Relaxed structures from a DFT study of these cases:
- H2 adsorbed on TiN(111), with a full layer of F in the places of the next N
- the reaction F* + H2 → H* + HF on TiN(111), with a full layer of F in the places of the next N

They can include metastable forms and reference structures, such as a clean host or a free molecule. Learned potentials proposed many of the starting structures, and made any amorphous part.

A slab (F12H2N36O12Ti48), relaxed in r2SCAN+rVV10 with the first 48 atoms held:
110
Lattice="10.3475 0 0 -5.1737 8.9612 0 0 0 25" pbc="T T F"
O 1.725 0 6
O 6.898 0 6
O -0.862 1.494 6
O 4.312 1.494 6
O 1.725 2.987 6
O 6.898 2.987 6
O -0.862 4.481 6
O 4.312 4.481 6
O -3.449 5.974 6
O 1.725 5.974 6
O -0.862 7.468 6
O 4.312 7.468 6
Ti 3.449 0 6.95
Ti 8.623 0 6.95
Ti 0.862 1.494 6.95
Ti 6.036 1.494 6.95
Ti -1.725 2.987 6.95
Ti 3.449 2.987 6.95
Ti 0.862 4.481 6.95
Ti 6.036 4.481 6.95
Ti -1.725 5.974 6.95
Ti 3.449 5.974 6.95
Ti -4.312 7.468 6.95
Ti 0.862 7.468 6.95
N 0 0 8.17
N 5.174 0 8.17
N 2.587 1.494 8.17
N 7.761 1.494 8.17
N 0 2.987 8.17
N 5.174 2.987 8.17
N -2.587 4.481 8.17
N 2.587 4.481 8.17
N 0 5.974 8.17
N 5.174 5.974 8.17
N -2.587 7.468 8.17
N 2.587 7.468 8.17
Ti 1.725 0 9.389
Ti 6.898 0 9.389
Ti -0.862 1.494 9.389
Ti 4.312 1.494 9.389
Ti 1.725 2.987 9.389
Ti 6.898 2.987 9.389
Ti -0.862 4.481 9.389
Ti 4.312 4.481 9.389
Ti -3.449 5.974 9.389
Ti 1.725 5.974 9.389
Ti -0.862 7.468 9.389
Ti 4.312 7.468 9.389
N 3.449 0 10.62
N 8.623 0 10.62
N 0.862 1.493 10.62
N 6.035 1.492 10.62
N -1.725 2.987 10.62
N 3.449 2.986 10.62
N 0.862 4.48 10.62
N 6.036 4.48 10.62
N -1.724 5.973 10.62
N 3.449 5.974 10.62
N -4.311 7.467 10.619
N 0.861 7.468 10.62
Ti 0.001 0.001 11.87
Ti 5.174 0.001 11.87
Ti 2.587 1.494 11.869
Ti 7.761 1.495 11.869
Ti 0.001 2.987 11.867
Ti 5.175 2.988 11.868
Ti -2.587 4.481 11.871
Ti 2.588 4.482 11.87
Ti 0.001 5.976 11.868
Ti 5.174 5.975 11.868
Ti -2.586 7.468 11.868
Ti 2.587 7.468 11.869
N 1.723 -0.001 13.077
N -0.862 1.493 13.078
N 4.311 1.492 13.083
N 1.723 2.986 13.081
N 6.898 2.986 13.076
N -0.863 4.479 13.083
N 4.312 4.48 13.079
N 1.724 5.974 13.076
N 6.896 5.972 13.08
N -0.862 7.467 13.079
N 4.311 7.466 13.083
N 1.723 8.959 13.082
Ti 0.861 1.489 14.164
Ti 6.037 1.494 14.165
Ti 3.447 2.985 14.165
Ti 8.618 2.98 14.165
Ti 0.862 4.48 14.164
Ti 6.034 4.474 14.165
Ti -1.727 5.975 14.165
Ti 3.444 5.969 14.164
Ti -4.309 7.466 14.165
Ti 0.861 7.46 14.167
Ti -1.731 8.955 14.164
Ti 3.447 8.96 14.165
F 0.001 0 15.417
F 5.17 0.003 15.412
F 2.588 1.494 15.416
F 7.761 1.493 15.421
F 0 2.988 15.414
F 5.173 2.986 15.419
F -2.586 4.481 15.416
F 2.586 4.481 15.42
F -0.003 5.971 15.416
F 5.174 5.975 15.414
F -2.586 7.468 15.422
F 2.591 7.468 15.416
H 0.449 7.699 17.884
H 1.067 7.313 18.026

A slab (F12H2N36O12Ti48), relaxed in r2SCAN+rVV10 with the first 48 atoms held:
110
Lattice="10.3475 0 0 -5.1737 8.9612 0 0 0 25" pbc="T T F"
O 1.725 0 6
O 6.898 0 6
O -0.862 1.494 6
O 4.312 1.494 6
O 1.725 2.987 6
O 6.898 2.987 6
O -0.862 4.481 6
O 4.312 4.481 6
O -3.449 5.974 6
O 1.725 5.974 6
O -0.862 7.468 6
O 4.312 7.468 6
Ti 3.449 0 6.95
Ti 8.623 0 6.95
Ti 0.862 1.494 6.95
Ti 6.036 1.494 6.95
Ti -1.725 2.987 6.95
Ti 3.449 2.987 6.95
Ti 0.862 4.481 6.95
Ti 6.036 4.481 6.95
Ti -1.725 5.974 6.95
Ti 3.449 5.974 6.95
Ti -4.312 7.468 6.95
Ti 0.862 7.468 6.95
N 0 0 8.17
N 5.174 0 8.17
N 2.587 1.494 8.17
N 7.761 1.494 8.17
N 0 2.987 8.17
N 5.174 2.987 8.17
N -2.587 4.481 8.17
N 2.587 4.481 8.17
N 0 5.974 8.17
N 5.174 5.974 8.17
N -2.587 7.468 8.17
N 2.587 7.468 8.17
Ti 1.725 0 9.389
Ti 6.898 0 9.389
Ti -0.862 1.494 9.389
Ti 4.312 1.494 9.389
Ti 1.725 2.987 9.389
Ti 6.898 2.987 9.389
Ti -0.862 4.481 9.389
Ti 4.312 4.481 9.389
Ti -3.449 5.974 9.389
Ti 1.725 5.974 9.389
Ti -0.862 7.468 9.389
Ti 4.312 7.468 9.389
N 3.449 -0.001 10.62
N 8.623 -0.001 10.62
N 0.862 1.493 10.62
N 6.036 1.493 10.619
N -1.725 2.987 10.619
N 3.449 2.987 10.62
N 0.862 4.48 10.62
N 6.036 4.48 10.62
N -1.725 5.974 10.62
N 3.449 5.974 10.619
N -4.311 7.468 10.62
N 0.862 7.468 10.62
Ti 0.001 0.001 11.871
Ti 5.174 0.001 11.87
Ti 2.588 1.494 11.867
Ti 7.762 1.495 11.867
Ti 0 2.988 11.868
Ti 5.175 2.988 11.869
Ti -2.586 4.481 11.871
Ti 2.588 4.482 11.87
Ti 0.001 5.975 11.867
Ti 5.174 5.976 11.867
Ti -2.586 7.469 11.869
Ti 2.588 7.468 11.869
N 4.311 1.492 13.08
N 9.485 1.492 13.079
N 1.724 2.987 13.08
N 6.898 2.985 13.08
N -0.863 4.479 13.08
N 4.311 4.48 13.079
N 1.725 5.973 13.081
N 6.898 5.973 13.08
N -0.863 7.467 13.079
N 4.311 7.467 13.08
N -3.45 8.96 13.081
N 1.724 8.96 13.08
Ti 0.861 1.492 14.164
Ti 6.035 1.491 14.165
Ti 3.448 2.982 14.165
Ti 8.622 2.982 14.165
Ti 0.858 4.479 14.165
Ti 6.032 4.477 14.164
Ti -1.724 5.971 14.165
Ti 3.449 5.971 14.165
Ti 0.859 7.463 14.165
Ti 6.033 7.463 14.166
Ti -1.727 8.958 14.165
Ti 3.447 8.959 14.165
F 0.001 0.004 15.416
F 5.174 0 15.416
F 2.587 1.494 15.418
F 7.761 1.493 15.419
F 0.001 2.987 15.418
F 5.174 2.987 15.418
F -2.587 4.48 15.415
F 2.586 4.481 15.416
F 0 5.974 15.419
F 5.175 5.97 15.418
F -2.587 7.467 15.417
F 2.585 7.468 15.415
H 4.51 7.85 17.926
H 4.509 7.114 18.026

A slab (F12H2N36O12Ti48), relaxed in r2SCAN+rVV10 with the first 48 atoms held:
110
Lattice="10.3475 0 0 -5.1737 8.9612 0 0 0 25" pbc="T T F"
O 1.725 0 6
O 6.898 0 6
O -0.862 1.494 6
O 4.312 1.494 6
O 1.725 2.987 6
O 6.898 2.987 6
O -0.862 4.481 6
O 4.312 4.481 6
O -3.449 5.974 6
O 1.725 5.974 6
O -0.862 7.468 6
O 4.312 7.468 6
Ti 3.449 0 6.95
Ti 8.623 0 6.95
Ti 0.862 1.494 6.95
Ti 6.036 1.494 6.95
Ti -1.725 2.987 6.95
Ti 3.449 2.987 6.95
Ti 0.862 4.481 6.95
Ti 6.036 4.481 6.95
Ti -1.725 5.974 6.95
Ti 3.449 5.974 6.95
Ti -4.312 7.468 6.95
Ti 0.862 7.468 6.95
N 0 0 8.17
N 5.174 0 8.17
N 2.587 1.494 8.17
N 7.761 1.494 8.17
N 0 2.987 8.17
N 5.174 2.987 8.17
N -2.587 4.481 8.17
N 2.587 4.481 8.17
N 0 5.974 8.17
N 5.174 5.974 8.17
N -2.587 7.468 8.17
N 2.587 7.468 8.17
Ti 1.725 0 9.389
Ti 6.898 0 9.389
Ti -0.862 1.494 9.389
Ti 4.312 1.494 9.389
Ti 1.725 2.987 9.389
Ti 6.898 2.987 9.389
Ti -0.862 4.481 9.389
Ti 4.312 4.481 9.389
Ti -3.449 5.974 9.389
Ti 1.725 5.974 9.389
Ti -0.862 7.468 9.389
Ti 4.312 7.468 9.389
N 3.449 0 10.62
N 8.623 0 10.62
N 0.862 1.493 10.62
N 6.036 1.493 10.619
N -1.725 2.987 10.62
N 3.449 2.987 10.62
N 0.862 4.48 10.619
N 6.036 4.481 10.62
N -1.724 5.974 10.62
N 3.449 5.974 10.62
N -4.312 7.467 10.619
N 0.862 7.467 10.62
Ti 0.002 0 11.869
Ti 5.175 0.002 11.869
Ti 2.587 1.494 11.869
Ti 7.76 1.495 11.869
Ti 0.001 2.99 11.869
Ti 5.176 2.987 11.868
Ti -2.587 4.481 11.869
Ti 2.587 4.482 11.87
Ti 0.002 5.974 11.869
Ti 5.175 5.976 11.87
Ti -2.587 7.469 11.868
Ti 2.587 7.469 11.869
N -0.862 1.494 13.082
N 4.312 1.492 13.082
N 1.723 2.987 13.079
N 6.897 2.985 13.076
N -0.862 4.479 13.082
N 4.312 4.48 13.082
N 1.724 5.973 13.076
N 6.897 5.973 13.079
N -0.862 7.467 13.082
N 4.312 7.466 13.082
N -3.45 8.959 13.076
N 1.722 8.96 13.079
Ti 0.865 1.489 14.164
Ti 6.038 1.492 14.165
Ti 3.445 2.983 14.166
Ti 8.615 2.985 14.165
Ti 0.864 4.479 14.166
Ti 6.039 4.475 14.165
Ti -1.729 5.97 14.165
Ti 3.443 5.972 14.165
Ti -4.309 7.466 14.166
Ti 0.864 7.462 14.165
Ti -1.732 8.959 14.165
Ti 3.444 8.957 14.164
F 5.174 0 15.412
F 10.344 0.003 15.416
F 2.587 1.494 15.421
F 7.763 1.492 15.42
F -0.001 2.985 15.413
F 5.173 2.987 15.417
F -2.586 4.482 15.422
F 2.589 4.481 15.421
F -0.002 5.975 15.418
F 5.172 5.972 15.411
F -2.583 7.467 15.419
F 2.589 7.469 15.421
H 5.621 7.795 17.81
H -4.23 7.338 18.117

A slab (F12H2N36O12Ti48), relaxed in r2SCAN+rVV10 with the first 48 atoms held:
110
Lattice="10.3475 0 0 -5.1737 8.9612 0 0 0 25" pbc="T T F"
O 1.725 0 6
O 6.898 0 6
O -0.862 1.494 6
O 4.312 1.494 6
O 1.725 2.987 6
O 6.898 2.987 6
O -0.862 4.481 6
O 4.312 4.481 6
O -3.449 5.974 6
O 1.725 5.974 6
O -0.862 7.468 6
O 4.312 7.468 6
Ti 3.449 0 6.95
Ti 8.623 0 6.95
Ti 0.862 1.494 6.95
Ti 6.036 1.494 6.95
Ti -1.725 2.987 6.95
Ti 3.449 2.987 6.95
Ti 0.862 4.481 6.95
Ti 6.036 4.481 6.95
Ti -1.725 5.974 6.95
Ti 3.449 5.974 6.95
Ti -4.312 7.468 6.95
Ti 0.862 7.468 6.95
N 0 0 8.17
N 5.174 0 8.17
N 2.587 1.494 8.17
N 7.761 1.494 8.17
N 0 2.987 8.17
N 5.174 2.987 8.17
N -2.587 4.481 8.17
N 2.587 4.481 8.17
N 0 5.974 8.17
N 5.174 5.974 8.17
N -2.587 7.468 8.17
N 2.587 7.468 8.17
Ti 1.725 0 9.389
Ti 6.898 0 9.389
Ti -0.862 1.494 9.389
Ti 4.312 1.494 9.389
Ti 1.725 2.987 9.389
Ti 6.898 2.987 9.389
Ti -0.862 4.481 9.389
Ti 4.312 4.481 9.389
Ti -3.449 5.974 9.389
Ti 1.725 5.974 9.389
Ti -0.862 7.468 9.389
Ti 4.312 7.468 9.389
N 3.449 -0.001 10.62
N 8.623 -0.001 10.621
N 0.862 1.493 10.62
N 6.036 1.493 10.619
N -1.724 2.987 10.62
N 3.45 2.987 10.621
N 0.862 4.48 10.619
N 6.036 4.481 10.62
N -1.725 5.974 10.621
N 3.449 5.974 10.62
N -4.312 7.468 10.619
N 0.862 7.468 10.62
Ti 0.001 0.001 11.87
Ti 5.175 0.002 11.87
Ti 2.587 1.495 11.868
Ti 7.761 1.495 11.867
Ti 0.002 2.988 11.869
Ti 5.175 2.988 11.87
Ti -2.587 4.481 11.871
Ti 2.587 4.481 11.87
Ti 0.001 5.975 11.867
Ti 5.175 5.976 11.867
Ti -2.587 7.469 11.87
Ti 2.587 7.469 11.869
N -0.862 1.492 13.081
N 4.312 1.493 13.081
N 1.723 2.986 13.077
N 6.897 2.986 13.079
N -0.862 4.479 13.081
N 4.312 4.479 13.081
N 1.723 5.973 13.079
N 6.897 5.973 13.078
N -0.862 7.467 13.081
N 4.312 7.467 13.082
N -3.451 8.959 13.08
N 1.723 8.96 13.077
Ti 0.865 1.492 14.165
Ti 6.038 1.49 14.165
Ti 3.443 2.982 14.165
Ti 8.618 2.982 14.166
Ti 0.862 4.477 14.165
Ti 6.037 4.478 14.165
Ti -1.728 5.971 14.164
Ti 3.446 5.971 14.164
Ti 0.863 7.464 14.164
Ti 6.037 7.462 14.167
Ti -1.729 8.96 14.164
Ti 3.443 8.959 14.165
F -0.002 0.002 15.412
F 5.173 0 15.415
F 2.588 1.493 15.421
F 7.761 1.494 15.421
F 0 2.988 15.416
F 5.173 2.986 15.414
F -2.586 4.481 15.419
F 2.588 4.482 15.419
F 0 5.975 15.415
F 5.171 5.971 15.416
F -2.581 7.469 15.418
F 2.588 7.467 15.42
H -3.899 7.527 17.924
H 5.745 7.294 17.972

A slab (F12N36O12Ti48), relaxed in r2SCAN+rVV10 with the first 48 atoms held:
108
Lattice="10.3475 0 0 -5.1737 8.9612 0 0 0 25" pbc="T T F"
O 1.725 0 6
O 6.898 0 6
O -0.862 1.494 6
O 4.312 1.494 6
O 1.725 2.987 6
O 6.898 2.987 6
O -0.862 4.481 6
O 4.312 4.481 6
O -3.449 5.974 6
O 1.725 5.974 6
O -0.862 7.468 6
O 4.312 7.468 6
Ti 3.449 0 6.95
Ti 8.623 0 6.95
Ti 0.862 1.494 6.95
Ti 6.036 1.494 6.95
Ti -1.725 2.987 6.95
Ti 3.449 2.987 6.95
Ti 0.862 4.481 6.95
Ti 6.036 4.481 6.95
Ti -1.725 5.974 6.95
Ti 3.449 5.974 6.95
Ti -4.312 7.468 6.95
Ti 0.862 7.468 6.95
N 0 0 8.17
N 5.174 0 8.17
N 2.587 1.494 8.17
N 7.761 1.494 8.17
N 0 2.987 8.17
N 5.174 2.987 8.17
N -2.587 4.481 8.17
N 2.587 4.481 8.17
N 0 5.974 8.17
N 5.174 5.974 8.17
N -2.587 7.468 8.17
N 2.587 7.468 8.17
Ti 1.725 0 9.389
Ti 6.898 0 9.389
Ti -0.862 1.494 9.389
Ti 4.312 1.494 9.389
Ti 1.725 2.987 9.389
Ti 6.898 2.987 9.389
Ti -0.862 4.481 9.389
Ti 4.312 4.481 9.389
Ti -3.449 5.974 9.389
Ti 1.725 5.974 9.389
Ti -0.862 7.468 9.389
Ti 4.312 7.468 9.389
N 3.449 0 10.62
N 0.863 1.493 10.62
N 6.036 1.493 10.623
N -1.725 2.988 10.62
N 3.449 2.986 10.619
N 0.862 4.48 10.623
N 6.037 4.48 10.62
N -1.725 5.973 10.619
N 3.448 5.974 10.62
N -4.311 7.468 10.623
N 0.863 7.467 10.62
N 3.449 8.96 10.619
Ti -0.002 0.004 11.87
Ti 2.588 1.495 11.868
Ti 7.766 1.494 11.869
Ti -0.002 2.985 11.87
Ti 5.171 2.991 11.87
Ti -2.586 4.482 11.87
Ti 2.592 4.481 11.87
Ti -0.002 5.978 11.869
Ti 5.172 5.972 11.869
Ti -2.582 7.468 11.869
Ti 2.588 7.469 11.868
Ti -0.001 8.959 11.87
N 1.725 0.002 13.085
N 4.307 1.493 13.082
N 9.484 1.491 13.072
N 1.726 2.984 13.083
N 6.9 2.988 13.085
N -0.866 4.48 13.082
N 4.31 4.479 13.072
N -3.447 5.971 13.083
N 1.725 5.976 13.085
N -0.864 7.466 13.071
N 4.308 7.467 13.082
N 1.726 8.957 13.083
Ti 8.626 0.005 14.166
Ti 0.848 1.493 14.166
Ti 6.033 1.488 14.165
Ti -1.718 2.974 14.166
Ti 3.453 2.992 14.166
Ti 0.858 4.476 14.165
Ti 6.022 4.479 14.165
Ti -1.719 5.98 14.166
Ti 3.455 5.962 14.166
Ti 0.848 7.466 14.167
Ti 6.033 7.462 14.164
Ti -1.719 8.949 14.167
F 5.176 0.003 15.425
F 2.586 1.493 15.405
F 7.757 1.494 15.421
F 0.002 2.99 15.426
F 5.177 2.985 15.421
F -2.587 4.48 15.403
F 2.583 4.481 15.42
F 0.003 5.971 15.423
F 5.175 5.977 15.424
F -2.591 7.468 15.421
F 2.586 7.467 15.404
F -5.171 8.959 15.421

A slab (F11HN36O12Ti48), relaxed in r2SCAN+rVV10 with the first 48 atoms held:
108
Lattice="10.3475 0 0 -5.1737 8.9612 0 0 0 25" pbc="T T F"
O 1.725 0 6
O 6.898 0 6
O -0.862 1.494 6
O 4.312 1.494 6
O 1.725 2.987 6
O 6.898 2.987 6
O -0.862 4.481 6
O 4.312 4.481 6
O -3.449 5.974 6
O 1.725 5.974 6
O -0.862 7.468 6
O 4.312 7.468 6
Ti 3.449 0 6.95
Ti 8.623 0 6.95
Ti 0.862 1.494 6.95
Ti 6.036 1.494 6.95
Ti -1.725 2.987 6.95
Ti 3.449 2.987 6.95
Ti 0.862 4.481 6.95
Ti 6.036 4.481 6.95
Ti -1.725 5.974 6.95
Ti 3.449 5.974 6.95
Ti -4.312 7.468 6.95
Ti 0.862 7.468 6.95
N 0 0 8.17
N 5.174 0 8.17
N 2.587 1.494 8.17
N 7.761 1.494 8.17
N 0 2.987 8.17
N 5.174 2.987 8.17
N -2.587 4.481 8.17
N 2.587 4.481 8.17
N 0 5.974 8.17
N 5.174 5.974 8.17
N -2.587 7.468 8.17
N 2.587 7.468 8.17
Ti 1.725 0 9.389
Ti 6.898 0 9.389
Ti -0.862 1.494 9.389
Ti 4.312 1.494 9.389
Ti 1.725 2.987 9.389
Ti 6.898 2.987 9.389
Ti -0.862 4.481 9.389
Ti 4.312 4.481 9.389
Ti -3.449 5.974 9.389
Ti 1.725 5.974 9.389
Ti -0.862 7.468 9.389
Ti 4.312 7.468 9.389
N 3.444 0 10.62
N 8.62 0 10.619
N 0.864 1.496 10.618
N 6.036 1.494 10.62
N -1.722 2.982 10.62
N 3.45 2.986 10.621
N 0.861 4.48 10.62
N 6.035 4.481 10.62
N -1.724 5.975 10.62
N 3.452 5.978 10.62
N -4.31 7.465 10.619
N 0.863 7.467 10.62
Ti 0.001 0.002 11.84
Ti 5.167 0.001 11.845
Ti -2.582 4.475 11.845
Ti 2.592 4.489 11.845
Ti 2.587 1.494 11.879
Ti 7.762 1.494 11.88
Ti 0 2.987 11.879
Ti 5.174 2.988 11.878
Ti 0.001 5.975 11.878
Ti 5.175 5.974 11.879
Ti -2.587 7.468 11.88
Ti 2.587 7.469 11.879
N 4.309 1.494 13.081
N 9.482 1.497 13.069
N 1.721 2.981 13.082
N 6.898 2.985 13.081
N -0.861 4.478 13.081
N 4.314 4.48 13.079
N 1.723 5.976 13.081
N 6.895 5.978 13.083
N -0.864 7.466 13.078
N 4.307 7.461 13.071
N -3.444 8.96 13.071
N 1.73 8.96 13.083
Ti 0.835 1.448 14.18
Ti 6.029 1.476 14.164
Ti 3.438 2.997 14.163
Ti 8.617 2.991 14.168
Ti 0.876 4.475 14.163
Ti 6.048 4.481 14.163
Ti -1.735 5.96 14.163
Ti 3.442 5.959 14.168
Ti 0.854 7.48 14.164
Ti 6.01 7.506 14.18
Ti -1.715 8.957 14.168
Ti 3.496 8.958 14.18
H 5.173 8.96 15.224
F 5.174 0.001 15.432
F 2.591 1.503 15.408
F 7.749 1.492 15.411
F 0.007 2.996 15.41
F 5.173 2.987 15.407
F -2.587 4.48 15.429
F 2.586 4.48 15.432
F 0.001 5.974 15.407
F 5.179 5.966 15.411
F -2.582 7.458 15.41
F 2.576 7.468 15.408
